Relaxed crystal structures

Cu6SnWS8 (P-4m2), relaxed in r2SCAN:
{"group": "P-4m2", "cell": {"a": 7.567, "c": 5.236}, "sites": [["Cu", "2g", 0, 0.5, 0.4933], ["Cu", "4h", 0.249, 0.249, 0], ["Sn", "1c", 0.5, 0.5, 0.5], ["W", "1d", 0, 0, 0.5], ["S", "4j", 0.2432, 0, 0.7449], ["S", "4k", 0.2349, 0.5, 0.7626]]}

KCuHfSe3 (P21/m), relaxed in r2SCAN:
{"group": "P2_1/m", "cell": {"a": 8.726, "b": 3.884, "c": 10.308, "beta": 121.03}, "sites": [["K", "2e", 0.4654, 0.25, 0.744], ["Cu", "2e", 0.0149, 0.75, 0.5971], ["Hf", "2e", 0.0213, 0.25, 0.8336], ["Se", "2e", 0.1834, 0.25, 0.1468], ["Se", "2e", 0.2481, 0.75, 0.8627], ["Se", "2e", 0.8165, 0.25, 0.541]]}

KCuHfSe3 (Pnma), relaxed in r2SCAN:
{"group": "Pnma", "cell": {"a": 14.887, "b": 3.886, "c": 10.302}, "sites": [["K", "4c", 0.2328, 0.25, 0.4642], ["Cu", "4c", 0.009, 0.75, 0.4083], ["Hf", "4c", 0.0128, 0.25, 0.1754], ["Se", "4c", 0.0909, 0.25, 0.932], ["Se", "4c", 0.127, 0.75, 0.2449], ["Se", "4c", 0.9094, 0.25, 0.378]]}

KCuHfSe3 (P21/m), relaxed in r2SCAN:
{"group": "P2_1/m", "cell": {"a": 8.758, "b": 3.86, "c": 9.056, "beta": 98.16}, "sites": [["K", "2e", 0.3548, 0.75, 0.7563], ["Cu", "2e", 0.0351, 0.75, 0.4149], ["Hf", "2e", 0.1502, 0.25, 0.1757], ["Se", "2e", 0.0716, 0.25, 0.8504], ["Se", "2e", 0.3446, 0.75, 0.1335], ["Se", "2e", 0.2068, 0.25, 0.4625]]}
